Relaxed point defects in KBa3ZnTa3N8 (P21/c)

Each is one defect in a periodic cell, named by the atoms that it adds and removes. Nearby atoms may have rearranged, and its site needn't be the most stable one. Unless it was free, the lattice is the bulk crystal's, which may come from another functional.

One Ba vacancy (Ba23K8N64Ta24Zn8, charge -2), loosely relaxed in r2SCAN:
127
Lattice="11.8592 0 0.001 0 11.9212 0 -0.2414 0 16.3683" pbc="T T T"
N 9.112 3.643 0.091
N 3.243 3.652 0.099
N 11.516 8.666 0.37
N 5.539 8.556 0.542
Ba 4.323 10.917 0.578
Ba 10.249 10.947 0.598
Ba 10.747 6.073 0.807
Ba 4.185 6.198 0.987
Ta 1.37 8.903 1.101
Zn 1.594 3.549 1.16
Zn 7.472 3.542 1.197
Ta 7.279 8.836 1.188
N 1.589 10.88 1.249
N 7.492 10.833 1.274
N 6.695 5.152 2.018
N 7.487 1.814 2.242
N 1.683 1.813 2.258
N 0.834 4.949 2.307
Ba 4.632 2.908 2.484
Ba 10.58 2.916 2.485
Ta 1.258 0.083 2.815
Ta 7.152 0.058 2.833
N 1.554 7.98 2.863
N 7.498 8.052 3.003
N 11.15 0.05 3.066
N 5.203 11.912 3.094
K 10.151 8.872 3.338
Ta 7.572 6.145 3.369
K 4.201 8.94 3.409
Ta 1.63 6.141 3.51
N 9.458 5.569 3.658
N 3.513 5.584 3.765
N 2.299 11.481 4.442
N 8.236 11.512 4.436
Ta 10.112 0.147 4.736
K 1.58 3.039 4.702
K 7.56 3.032 4.729
Ta 4.158 0.167 4.75
N 6.563 5.955 5.058
N 4.174 2.061 5.209
N 0.58 6.109 5.176
N 10.141 2.017 5.273
Ta 4.618 6.027 5.348
Ta 10.467 6.041 5.317
Ba 7.075 8.831 5.649
Ba 1.081 8.919 5.652
N 10.01 7.758 5.929
N 4.277 7.773 5.966
N 10.912 11.001 6.083
N 4.948 11.081 6.143
N 4.278 4.864 6.899
N 10.143 4.86 6.854
Ta 4.491 2.874 6.999
Ta 10.405 2.888 7.045
Zn 4.197 9.484 7.026
Zn 10.079 9.457 7.008
Ba 7.313 0.217 7.077
Ba 1.399 0.255 7.061
Ba 1.518 4.972 7.536
N 6.264 2.616 7.583
Ba 7.412 4.967 7.561
N 0.313 2.655 7.656
N 2.462 9.676 8.011
N 8.397 9.691 8.046
N 3.305 2.193 8.331
N 9.251 2.232 8.41
N 11.367 9.233 8.603
N 5.445 9.254 8.679
Ba 4.225 6.94 8.806
Ba 10.195 6.883 8.799
Zn 1.573 2.418 9.304
Zn 7.467 2.416 9.327
Ta 1.23 9.007 9.313
Ta 7.187 9.007 9.35
Ba 4.325 11.667 9.287
Ba 10.252 11.653 9.262
N 1.44 7.024 9.407
N 7.448 7.028 9.465
N 6.723 0.764 10.108
N 0.782 0.818 10.175
N 1.613 4.142 10.358
N 7.334 4.108 10.371
Ba 4.419 3.074 10.825
Ba 10.762 2.926 10.87
Ta 1.189 5.877 10.98
Ta 7.061 5.853 10.999
N 1.387 9.832 11.116
N 5.117 5.953 11.245
N 7.417 9.821 11.151
N 11.106 5.901 11.316
K 4.012 8.93 11.648
K 10.036 8.856 11.597
Ta 1.486 11.712 11.611
Ta 7.469 11.725 11.551
N 9.34 0.372 11.848
N 3.394 0.245 11.881
N 2.28 6.505 12.502
N 8.121 6.249 12.63
K 7.47 2.943 12.888
Ta 4.1 5.863 12.919
Ta 10.001 5.732 12.955
N 6.434 0.074 13.198
N 0.405 11.851 13.252
N 10.097 3.86 13.448
N 4.122 3.989 13.435
Ta 4.492 11.842 13.5
Ta 10.321 11.784 13.503
Ba 6.955 9.026 13.829
Ba 0.945 8.703 13.887
N 9.884 10.047 14.081
N 4.942 6.922 14.238
N 4.262 10.107 14.16
N 10.723 6.778 14.344
K 1.239 4.907 14.508
N 9.935 1.009 15.047
N 4.105 1.065 15.038
Ta 10.162 2.979 15.24
Ta 4.268 3.055 15.181
Zn 4.113 8.408 15.199
Zn 9.927 8.386 15.195
Ba 7.159 5.719 15.335
Ba 1.318 1.043 15.638
Ba 7.197 1.019 15.764
N 5.947 3.321 15.962
N -0.097 3.22 16.169
N 2.394 8.307 16.189
N 8.264 8.164 16.257

One Zn vacancy (Ba24K8N64Ta24Zn7, charge -2), loosely relaxed in r2SCAN:
127
Lattice="11.8592 0 0.001 0 11.9212 0 -0.2414 0 16.3683" pbc="T T T"
N 9.321 3.7 0.251
N 5.548 8.604 0.54
N 11.467 8.603 0.495
Ba 4.285 10.896 0.59
Ba 10.3 10.949 0.633
Ba 4.556 6.085 1.043
Zn 7.491 3.537 1.09
Ba 10.214 6.262 1.158
Ta 1.341 8.791 1.212
Ta 7.297 8.9 1.16
N 1.615 10.756 1.304
N 7.502 10.877 1.281
N 6.964 5.26 1.948
N 0.797 5.339 1.961
N 7.097 1.851 2.086
Ba 11.283 3.047 2.214
N 1.826 1.595 2.411
Ba 4.329 2.803 2.502
Ta 7.044 0.123 2.796
Ta 1.316 11.81 2.937
N 7.603 8.145 2.987
N 11.212 0.019 3.077
N 1.504 8.108 3.087
N 5.135 11.748 3.171
Ta 1.605 6.194 3.401
Ta 7.571 6.258 3.427
K 4.157 8.895 3.364
K 10.19 9.051 3.532
N 3.515 5.624 3.66
N 9.407 5.674 3.803
K 7.877 3.136 4.37
N 8.241 11.858 4.372
N 2.297 11.291 4.611
Ta 10.156 0.314 4.701
Ta 4.133 0.06 4.836
K 1.52 2.973 4.852
N 0.607 5.872 5.08
N 6.453 6.084 5.054
N 10.38 2.181 5.196
N 4.095 1.959 5.266
Ta 4.507 6.062 5.317
Ta 10.53 6.038 5.379
Ba 1.163 8.818 5.747
Ba 6.921 8.93 5.657
N 4.09 7.782 5.996
N 10.27 7.789 6.012
N 10.774 11.143 6.119
N 5.019 11.035 6.224
N 4.204 4.846 6.836
N 10.13 4.905 6.939
Ba 7.379 0.328 6.957
Ta 4.401 2.86 7.001
Ta 10.398 2.933 7.04
Zn 10.098 9.518 7.008
Zn 4.133 9.498 7.093
Ba 1.296 0.232 7.153
Ba 7.358 4.935 7.49
Ba 1.486 4.974 7.601
N 6.13 2.598 7.704
N 0.23 2.699 7.813
N 8.332 9.701 7.941
N 2.465 9.767 8.16
N 3.188 2.243 8.334
N 9.13 2.221 8.287
N 5.411 9.239 8.71
N 11.35 9.322 8.661
Ba 4.211 6.932 8.798
Ba 10.154 6.953 8.807
Zn 7.423 2.423 9.316
Ta 7.179 9.011 9.301
Ba 4.413 11.729 9.259
Ba 10.185 11.658 9.316
Zn 1.522 2.429 9.406
N 7.399 7.027 9.389
Ta 1.199 9.06 9.403
N 1.451 7.073 9.478
N 0.687 0.873 10.287
N 6.701 0.888 10.308
N 7.378 4.15 10.357
N 1.585 4.169 10.436
Ba 10.511 3.033 10.7
Ba 4.557 3.105 10.678
Ta 1.163 5.904 11.04
Ta 7.056 5.902 10.963
N 7.495 9.839 11.075
N 1.278 9.844 11.227
N 11.072 5.893 11.281
N 5.114 6.006 11.274
K 3.943 8.912 11.6
Ta 7.483 11.706 11.626
K 10.061 8.885 11.679
Ta 1.474 11.737 11.66
N 3.397 0.257 11.867
N 9.349 0.361 11.928
N 8.145 6.399 12.543
N 2.212 6.425 12.639
K 7.385 2.875 12.841
Ta 4.066 5.807 12.94
Ta 9.986 5.773 12.925
K 1.448 2.972 12.999
N 0.513 0.101 13.349
N 4.103 3.897 13.273
N 6.4 11.75 13.262
N 9.898 3.891 13.392
Ta 4.443 11.761 13.51
Ta 10.413 11.844 13.56
Ba 6.886 8.952 13.812
Ba 0.993 8.897 13.953
N 10.1 10.085 14.145
N 4.076 10.03 14.162
N 4.891 6.781 14.343
N 10.723 6.791 14.327
N 4.189 1.052 15.022
N 9.877 1.037 15.067
Ta 4.42 3.059 15.058
Ta 10.14 3.015 15.182
Ba 7.291 5.707 15.196
Zn 9.985 8.396 15.22
Zn 4.049 8.322 15.263
Ba 1.247 5.467 15.632
Ba 7.208 0.941 15.73
N 6.179 3.381 15.676
N 0.01 3.21 15.816
Ba 1.528 1.222 15.979
N 8.244 8.248 16.184
N 3.225 3.708 16.344
N 2.358 8.13 16.305

One Ta vacancy (Ba24K8N64Ta23Zn8, charge -5), loosely relaxed in r2SCAN:
127
Lattice="11.8592 0 0.001 0 11.9212 0 -0.2414 0 16.3683" pbc="T T T"
N 11.74 3.625 0.063
N 11.392 8.302 0.492
N 5.467 8.526 0.543
Ba 4.169 10.922 0.593
N 1.455 10.532 0.673
Ba 10.313 10.896 0.676
Ba 4.331 5.979 0.973
Zn 1.692 3.837 1.081
Ba 10.348 5.93 1.14
Ta 1.322 8.663 1.066
Ta 7.233 8.894 1.106
N 7.366 10.882 1.188
Zn 7.26 3.562 1.264
N 1.184 5.615 1.789
N 6.935 5.363 1.968
N 7.037 1.82 2.221
N 1.908 2.203 2.153
Ta 6.978 0.024 2.816
N 10.686 0.356 2.89
Ba 4.275 2.795 2.859
N 7.618 8.215 2.95
Ba 11.391 2.898 2.962
N 1.607 8.268 3.069
K 1.413 11.63 3.167
N 5.097 11.598 3.259
Ta 7.615 6.337 3.411
Ta 1.727 6.359 3.409
K 4.27 8.879 3.351
K 10.306 8.897 3.418
N 9.457 5.678 3.722
N 3.625 5.831 3.694
N 8.045 11.518 4.421
K 7.739 3.171 4.474
Ta 9.952 0.132 4.585
N 0.553 5.983 4.989
N 6.58 6.109 5.082
Ta 4.4 11.869 5.113
Ta 4.642 6.15 5.349
N 2.771 10.91 5.308
N 4.287 1.895 5.378
Ta 10.486 6.036 5.357
N 9.995 1.9 5.474
N 11.008 10.79 5.616
Ba 7.07 9.038 5.693
Ba 1.069 8.778 5.788
N 10.14 7.754 6.03
N 4.268 7.869 6.034
N 5.417 11.031 6.508
Zn 3.882 9.723 6.684
N 4.315 4.898 6.82
N 10.106 4.856 6.891
Zn 10.101 9.614 6.928
Ba 7.587 0.462 7.026
Ta 4.508 2.905 7.042
Ba 1.145 0.176 7.065
Ta 10.378 2.885 7.121
Ba 1.563 4.883 7.395
Ba 7.376 5.051 7.561
N 0.296 2.662 7.669
N 6.241 2.698 7.785
N 8.408 9.806 8.022
N 2.646 9.679 8.265
N 3.285 2.325 8.368
N 9.305 2.175 8.547
N 11.476 9.44 8.497
Ba 10.239 7.012 8.741
Ba 4.218 7.216 8.749
Ba 4.489 11.634 9.187
Zn 1.551 2.414 9.291
Zn 7.536 2.454 9.401
N 1.406 7.087 9.423
Ta 1.24 9.085 9.384
N 5.558 9.302 9.364
N 7.613 7.078 9.527
Ta 7.387 9.075 9.514
Ba 10.142 11.552 9.559
N 0.714 0.87 10.19
N 1.468 4.117 10.345
N 6.747 0.907 10.363
N 7.421 4.159 10.403
Ba 4.687 3.031 10.628
Ba 10.632 3.001 10.796
Ta 1.115 5.852 10.943
Ta 7.06 5.898 10.995
N 5.092 5.998 11.14
N 11.01 5.864 11.194
N 1.233 9.884 11.221
N 7.982 9.986 11.177
Ta 1.475 11.788 11.599
K 3.861 8.86 11.703
Ta 7.536 11.809 11.74
K 10.375 8.852 11.833
N 3.384 0.307 11.865
N 9.282 0.692 12.133
N 2.207 6.187 12.556
N 8.028 6.23 12.675
Ta 4.125 5.763 12.831
Ta 9.953 5.79 12.863
K 1.599 2.995 12.975
K 7.477 3.055 12.955
N 0.475 0.226 13.256
N 4.464 3.881 13.251
N 6.36 11.765 13.319
N 10.23 3.981 13.537
Ta 4.393 11.802 13.53
Ta 10.405 0.081 13.654
Ba 6.916 8.962 13.756
N 10.677 7.067 14.004
N 4.873 6.923 14.118
Ba 1.059 9.412 14.172
N 3.986 10.085 14.183
N 10.132 10.224 14.215
N 4.047 1.078 15.035
Ta 4.176 3.086 15.064
Ba 0.96 5.839 15.118
Zn 4.024 8.323 15.235
Zn 9.946 8.4 15.24
N 10.061 1.113 15.263
Ta 10.078 3.105 15.339
Ba 7.036 5.746 15.333
Ba 7.133 1.115 15.84
N 2.622 3.84 15.813
Ba 1.204 1.202 16.093
N 8.151 8.244 16.094
N 5.575 3.539 16.198
N 8.503 3.64 16.224
N 2.319 7.888 16.152

One Ta vacancy (Ba24K8N64Ta23Zn8, charge -4, atomic moments summing to 0.7 μB), loosely relaxed in r2SCAN:
127
Lattice="11.8592 0 0.001 0 11.9212 0 -0.2414 0 16.3683" pbc="T T T"
N 11.749 3.562 0.088
N 11.404 8.344 0.493
N 5.486 8.497 0.537
Ba 4.191 10.872 0.584
N 1.465 10.584 0.692
Ba 10.305 10.912 0.679
Ba 4.338 5.984 1.003
Zn 1.622 3.825 1.078
Ba 10.331 6.006 1.105
Ta 1.33 8.706 1.068
Ta 7.248 8.88 1.107
N 7.369 10.873 1.19
Zn 7.278 3.559 1.274
N 1.148 5.573 1.818
N 6.909 5.342 1.987
N 7.027 1.827 2.247
N 1.888 2.238 2.235
Ta 6.982 0.017 2.816
Ba 4.372 2.728 2.763
N 10.677 0.439 2.872
Ba 11.15 2.996 2.948
N 7.642 8.183 2.941
N 1.606 8.261 3.054
K 1.367 11.62 3.207
N 5.094 11.621 3.236
Ta 7.626 6.307 3.418
Ta 1.719 6.353 3.417
K 4.269 8.886 3.363
K 10.299 8.908 3.428
N 9.469 5.625 3.716
N 3.612 5.815 3.699
N 8.055 11.508 4.408
Ta 9.949 0.158 4.57
K 7.597 3.143 4.582
N 0.553 5.991 4.997
N 6.582 6.102 5.084
Ta 4.41 11.886 5.1
N 4.341 1.925 5.327
Ta 4.642 6.143 5.349
N 2.779 10.931 5.305
N 9.956 1.934 5.442
Ta 10.486 6.038 5.357
N 11.015 10.816 5.588
Ba 7.08 9.019 5.695
Ba 1.078 8.781 5.789
N 10.13 7.763 6.008
N 4.27 7.868 6.024
N 5.427 11.036 6.485
Zn 3.892 9.728 6.679
N 4.322 4.901 6.827
N 10.122 4.869 6.901
Zn 10.113 9.626 6.908
Ba 7.592 0.446 7.036
Ta 4.513 2.905 7.026
Ba 1.154 0.174 7.074
Ta 10.373 2.892 7.109
Ba 1.562 4.878 7.393
Ba 7.383 5.055 7.577
N 0.287 2.651 7.657
N 6.239 2.698 7.781
N 8.429 9.799 8.019
N 3.277 2.31 8.335
N 2.66 9.684 8.265
N 9.3 2.183 8.531
N 11.497 9.461 8.468
Ba 10.25 7.031 8.736
Ba 4.22 7.216 8.745
Ba 4.502 11.64 9.184
Zn 1.551 2.418 9.282
N 5.569 9.303 9.337
Zn 7.535 2.455 9.397
N 1.402 7.103 9.427
Ta 1.247 9.099 9.38
N 7.624 7.08 9.539
Ta 7.394 9.076 9.508
Ba 10.157 11.561 9.558
N 0.717 0.898 10.225
N 1.47 4.133 10.321
N 6.754 0.908 10.364
N 7.43 4.159 10.405
Ba 4.686 3.039 10.612
Ba 10.621 3.019 10.782
Ta 1.114 5.861 10.94
Ta 7.073 5.897 11.004
N 5.102 5.988 11.144
N 11.013 5.868 11.213
N 1.222 9.904 11.22
N 7.975 9.985 11.178
Ta 1.48 11.801 11.62
K 3.87 8.864 11.687
Ta 7.542 11.808 11.74
K 10.359 8.837 11.83
N 3.392 0.304 11.869
N 9.297 0.683 12.127
N 2.209 6.181 12.558
N 8.039 6.227 12.691
Ta 4.128 5.757 12.829
K 1.612 3.015 12.925
K 7.483 3.044 12.945
Ta 9.963 5.786 12.886
N 0.499 0.227 13.305
N 4.45 3.876 13.275
N 6.366 11.767 13.325
Ta 4.4 11.796 13.532
Ta 10.412 0.074 13.649
N 10.233 3.973 13.557
Ba 6.921 8.958 13.759
N 10.695 7.05 14.043
N 4.873 6.913 14.119
Ba 1.055 9.382 14.143
N 3.993 10.076 14.178
N 10.134 10.22 14.209
N 4.042 1.062 15.048
Ta 4.169 3.068 15.082
Ba 0.996 5.833 15.115
Zn 4.03 8.309 15.227
Zn 9.953 8.423 15.232
N 10.056 1.107 15.255
Ba 7.019 5.734 15.332
Ta 10.078 3.092 15.352
Ba 7.126 1.105 15.834
N 2.604 3.777 15.859
Ba 1.197 1.17 16.007
N 8.171 8.226 16.103
N 5.564 3.509 16.229
N 2.324 7.912 16.165
N 8.509 3.624 16.251

One interstitial N atom (Ba24K8N65Ta24Zn8, charge +1), loosely relaxed in r2SCAN:
129
Lattice="11.8592 0 0.001 0 11.9212 0 -0.2414 0 16.3683" pbc="T T T"
N 3.529 3.888 0.44
N 5.562 8.682 0.399
N 11.473 8.542 0.566
Ba 10.233 10.844 0.601
Ba 4.386 11.043 0.69
Zn 1.837 3.136 0.945
Ba 10.241 6.133 0.941
Zn 7.61 3.584 1.042
Ta 1.402 8.799 1.097
Ba 4.345 6.397 1.245
Ta 7.247 8.882 1.208
N 1.613 10.776 1.203
N 7.523 10.858 1.347
N 1.188 5.526 1.621
N 6.855 5.166 1.93
N 1.523 1.735 2.216
N 7.675 1.886 2.176
Ba 10.573 2.648 2.346
N 0.547 4.835 2.455
Ba 4.867 3.069 2.696
Ta 1.249 11.885 2.782
Ta 7.241 0.175 2.85
N 1.862 8.031 2.895
N 7.255 8.047 3.023
N 5.292 0.258 3.089
N 11.181 11.722 3.135
Ta 7.543 6.154 3.389
K 9.959 8.965 3.396
Ta 1.738 6.213 3.534
N 9.471 5.782 3.642
K 4.339 9.05 3.587
N 3.47 5.448 3.863
N 2.363 11.415 4.34
N 8.267 11.699 4.503
Ta 4.185 0.161 4.719
K 1.515 3.036 4.657
Ta 10.178 0.186 4.798
K 7.759 2.994 4.809
N 6.544 5.758 5.045
N 10.436 2.088 5.132
N 0.572 6.296 5.114
Ta 10.469 6.17 5.319
N 4.009 1.98 5.379
Ta 4.624 5.932 5.425
Ba 1.01 9.072 5.555
Ba 7.063 8.75 5.793
N 4.337 7.685 6.004
N 9.99 7.862 5.99
N 5.004 10.93 5.968
N 10.89 11.125 6.242
N 10.198 4.911 6.801
Ta 10.457 2.931 6.947
Ba 1.49 0.402 6.979
N 4.241 4.835 6.993
Zn 4.164 9.439 6.986
Ba 7.219 0.14 7.122
Ta 4.44 2.846 7.11
Zn 10.08 9.55 7.1
Ba 1.463 5.078 7.498
N 6.227 2.597 7.623
Ba 7.471 4.906 7.591
N 0.294 2.724 7.73
N 2.397 9.77 7.829
N 9.169 2.27 8.189
N 8.409 9.676 8.196
N 3.33 2.133 8.497
N 5.431 9.229 8.607
N 11.363 9.324 8.723
Ba 10.134 7.01 8.786
Ba 4.264 6.865 8.874
Ta 1.297 9.073 9.23
Ba 10.301 11.762 9.242
Zn 7.479 2.365 9.278
Zn 1.569 2.492 9.356
N 1.489 7.09 9.372
Ta 7.113 8.998 9.415
Ba 4.201 11.526 9.409
N 7.386 7.019 9.546
N 6.623 0.819 10.15
N 0.689 0.99 10.331
N 7.539 4.067 10.371
N 1.483 4.227 10.366
Ba 10.559 3.164 10.562
Ba 4.644 2.935 10.808
Ta 1.143 5.981 10.946
N 1.785 9.978 10.924
Ta 7.116 5.773 11.043
N 7.109 9.834 11.23
N 5.163 5.69 11.279
N 11.062 6.091 11.288
K 9.781 8.866 11.593
Ta 7.341 11.736 11.58
Ta 1.509 11.776 11.594
K 4.202 8.908 11.737
N 9.248 0.254 11.846
N 3.29 0.58 12.048
N 2.249 6.534 12.494
N 8.158 6.154 12.693
K 1.453 2.91 12.815
K 7.656 2.931 12.939
Ta 4.056 5.858 12.894
Ta 10.072 5.747 12.957
N 0.364 11.605 13.188
N 6.345 0.159 13.254
N 10.353 3.848 13.326
Ta 10.284 11.722 13.466
Ta 4.406 0.056 13.595
N 3.832 4.087 13.674
Ba 0.968 8.861 13.682
Ba 6.887 9.181 13.989
N 4.89 7.051 14.096
N 9.833 10.028 14.154
N 4.051 10.236 14.201
N 10.797 6.778 14.369
N 10.081 1.03 14.989
Ta 10.377 2.997 15.121
Ba 1.365 5.571 15.118
N 4.019 1.169 15.171
Ba 7.024 5.823 15.224
Zn 9.978 8.347 15.225
Zn 4.009 8.469 15.175
Ta 4.295 3.134 15.339
Ba 1.267 0.656 15.535
Ba 7.335 1.035 15.739
N 6.105 3.349 15.78
N 0.241 3.169 15.891
N 2.277 8.104 16.079
N 9.07 3.662 16.334
N 8.294 8.189 16.347

One interstitial N atom (Ba24K8N65Ta24Zn8, charge +3), loosely relaxed in r2SCAN:
129
Lattice="11.8592 0 0.001 0 11.9212 0 -0.2414 0 16.3683" pbc="T T T"
N 9.061 3.836 0.096
N 0.147 3.562 0.271
N 11.367 8.647 0.471
N 5.429 8.572 0.577
Ba 4.314 10.953 0.644
Ba 10.286 11.04 0.718
N 0.049 4.658 1.045
Ba 4.585 6.045 0.992
Ta 7.238 8.843 1.015
N 7.481 10.826 1.139
Zn 2.106 3.274 1.233
Zn 7.429 3.535 1.163
Ba 9.932 6.543 1.177
Ta 1.238 8.816 1.187
N 1.531 10.783 1.298
N 1.016 4.822 1.901
N 2.17 1.66 2.216
N 7.589 1.761 2.201
N 6.678 4.899 2.355
Ba 4.837 2.706 2.574
Ba 10.18 2.926 2.704
N 7.727 7.882 2.68
Ta 7.251 11.898 2.764
Ta 1.395 0.062 2.855
N 1.263 7.953 3.003
N 11.32 0.375 3.086
N 5.334 11.811 3.157
Ta 1.58 6.123 3.387
K 4.032 8.914 3.358
Ta 7.523 6.125 3.509
N 3.46 5.797 3.644
K 10.18 8.975 3.58
N 9.355 5.462 3.838
N 8.417 11.309 4.24
N 2.378 11.415 4.47
Ta 10.188 0.13 4.696
Ta 4.248 0.111 4.789
K 1.632 2.869 4.788
K 7.389 3.062 4.784
N 0.593 5.713 4.97
N 6.463 6.294 5.146
N 4.361 2.019 5.182
Ta 4.511 6.153 5.334
N 9.87 1.919 5.403
Ta 10.504 5.933 5.383
Ba 6.975 9.024 5.586
Ba 1.161 8.819 5.786
N 11.022 10.899 5.918
N 10.266 7.683 5.989
N 4.019 7.832 6
N 5.043 11.067 6.192
N 4.26 4.889 6.804
Ba 7.474 0.38 6.939
N 10.133 4.823 6.942
Ta 4.506 2.901 6.964
Zn 10.122 9.466 6.967
Ta 10.355 2.837 7.102
Zn 4.178 9.54 7.093
Ba 1.326 0.144 7.169
Ba 7.374 5.085 7.538
N 0.296 2.596 7.58
Ba 1.525 4.926 7.552
N 6.232 2.677 7.693
N 8.384 9.786 7.865
N 3.258 2.249 8.24
N 2.537 9.722 8.224
N 9.272 2.133 8.512
N 11.413 9.283 8.543
N 5.485 9.29 8.662
Ba 10.233 6.905 8.806
Ba 4.21 7.013 8.796
Ta 7.254 9.09 9.248
Zn 1.549 2.4 9.262
Zn 7.501 2.48 9.339
Ba 4.453 11.757 9.255
N 7.525 7.123 9.425
Ta 1.203 9.037 9.396
Ba 10.151 11.544 9.443
N 1.464 7.054 9.493
N 0.707 0.868 10.167
N 1.545 4.114 10.313
N 7.361 4.243 10.318
N 6.625 1.063 10.429
Ba 4.672 3.168 10.549
Ba 10.619 2.983 10.776
Ta 1.166 5.825 10.988
Ta 7.107 5.99 10.956
N 7.616 10.026 10.971
N 1.141 9.865 11.217
N 11.073 5.802 11.251
N 5.178 6.19 11.296
K 3.826 8.912 11.584
Ta 1.423 11.756 11.574
K 10.066 8.932 11.74
Ta 7.425 11.824 11.678
N 3.34 0.227 11.837
N 9.238 0.602 12.087
N 2.237 6.171 12.622
N 8.189 6.389 12.579
K 1.8 2.898 12.774
K 7.477 2.977 12.755
Ta 4.149 5.786 12.915
Ta 10.05 5.869 12.909
N 0.436 0.207 13.26
N 4.479 3.891 13.284
N 6.305 11.698 13.297
Ta 4.347 11.753 13.496
Ta 10.363 0.109 13.617
N 10.137 4.037 13.651
Ba 6.755 8.92 13.662
Ba 0.92 9.215 13.941
N 10.826 7.108 14.095
N 3.9 10.057 14.189
N 10.057 10.293 14.243
N 4.769 6.81 14.379
N 4.021 1.079 14.983
Ba 7.144 5.605 15.014
Ta 4.311 3.042 15.068
Ba 1.23 5.874 15.12
Zn 9.88 8.513 15.141
N 10.075 1.246 15.242
Zn 3.956 8.371 15.285
Ta 10.168 3.183 15.379
Ba 1.354 0.984 15.738
Ba 7.224 0.964 15.667
N 2.84 3.775 16.049
N 8.08 8.121 15.964
N 5.871 3.31 16.062
N 2.22 8.088 16.293

One interstitial N atom (Ba24K8N65Ta24Zn8, charge -1), loosely relaxed in r2SCAN:
129
Lattice="11.8592 0 0.001 0 11.9212 0 -0.2414 0 16.3683" pbc="T T T"
N 9.388 3.838 0.351
N 11.457 8.634 0.401
N 5.536 8.545 0.568
Ba 4.277 10.85 0.645
Ba 10.351 11.024 0.697
Zn 1.68 3.556 1.082
Ba 4.519 6.088 1.089
Ta 7.334 8.782 1.062
Zn 7.616 3.47 1.19
Ta 1.286 8.868 1.21
N 7.564 10.757 1.208
Ba 10.271 6.348 1.262
N 1.519 10.828 1.324
N 0.822 5.063 2.013
N 1.791 1.828 2.104
N 7.524 1.709 2.171
N 6.729 4.918 2.231
Ba 4.748 2.723 2.407
Ba 10.722 3.015 2.656
N 7.792 7.878 2.765
Ta 7.198 11.883 2.777
Ta 1.324 0.17 2.912
N 1.255 7.989 3.004
N 11.224 0.254 3.082
N 5.268 11.782 3.122
Ta 1.543 6.116 3.41
K 3.994 8.916 3.39
Ta 7.569 6.077 3.463
K 10.223 8.987 3.57
N 3.468 5.74 3.689
N 9.378 5.39 3.855
N 2.466 10.95 4.315
N 8.314 11.364 4.332
K 7.488 3.033 4.622
Ta 10.134 0.112 4.717
K 1.919 3.061 4.72
Ta 4.213 0.157 4.787
N 2.168 0.496 4.78
N 4.63 2.09 5.147
N 0.554 5.793 5.089
N 6.474 6.207 5.091
Ta 4.522 6.128 5.33
N 9.922 1.903 5.447
Ta 10.472 5.917 5.421
Ba 6.984 8.988 5.543
Ba 1.139 8.746 5.751
N 10.961 10.85 5.93
N 10.125 7.663 6.014
N 4.11 7.837 6.009
N 4.968 11.133 6.237
N 4.248 4.897 6.834
Ba 7.38 0.425 6.895
Ta 4.529 2.908 6.947
N 10.103 4.804 6.992
Zn 10.075 9.424 6.992
Zn 4.15 9.56 7.084
Ba 1.234 0.112 7.199
Ta 10.334 2.826 7.152
Ba 7.359 5.072 7.508
Ba 1.511 4.88 7.576
N 0.244 2.609 7.726
N 6.205 2.717 7.791
N 8.306 9.821 7.84
N 3.222 2.24 8.18
N 2.481 9.636 8.207
N 9.226 2.107 8.538
N 11.337 9.216 8.634
N 5.421 9.334 8.734
Ba 4.179 7.029 8.782
Ba 10.186 6.837 8.867
Ta 7.214 9.1 9.238
Zn 1.562 2.364 9.306
Ba 4.39 11.779 9.254
Zn 7.479 2.481 9.392
N 7.438 7.119 9.384
Ta 1.176 8.977 9.421
Ba 10.105 11.512 9.44
N 1.444 6.997 9.539
N 0.713 0.825 10.207
N 1.656 4.067 10.403
N 7.396 4.252 10.369
N 6.58 1.05 10.45
Ba 4.615 3.205 10.556
Ba 10.591 2.916 10.814
N 7.663 10.013 10.938
Ta 7.071 6.003 10.955
Ta 1.194 5.772 11.055
N 1.202 9.812 11.234
N 11.099 5.678 11.274
N 5.129 6.116 11.29
K 3.873 8.899 11.615
Ta 1.44 11.712 11.61
K 10.087 8.88 11.738
Ta 7.436 11.804 11.662
N 3.348 0.219 11.891
N 9.25 0.565 12.044
N 8.187 6.523 12.507
N 2.23 6.198 12.698
K 7.341 2.928 12.818
Ta 9.995 5.829 12.898
K 1.724 2.911 12.97
Ta 4.143 5.769 12.964
N 0.435 0.114 13.274
N 4.402 3.869 13.332
N 6.344 11.658 13.293
Ta 4.392 11.741 13.533
Ta 10.352 0.023 13.602
N 9.765 4.039 13.617
Ba 6.863 8.892 13.734
Ba 0.956 9.134 13.997
N 10.84 7 14.111
N 3.963 10.032 14.195
N 10.004 10.196 14.182
N 4.884 6.794 14.367
N 4.118 1.057 15.038
Ta 4.407 3.038 15.148
Ba 7.315 5.56 15.124
N 10 1.141 15.172
Zn 9.938 8.434 15.173
Ta 10.229 3.122 15.311
Ba 1.18 5.803 15.296
Zn 4.033 8.32 15.282
Ba 7.249 0.872 15.704
Ba 1.381 1.016 15.788
N 0.17 3.355 15.79
N 6.108 3.252 15.928
N 8.177 8.062 16.024
N 3.124 3.749 16.361
N 2.346 8.179 16.356
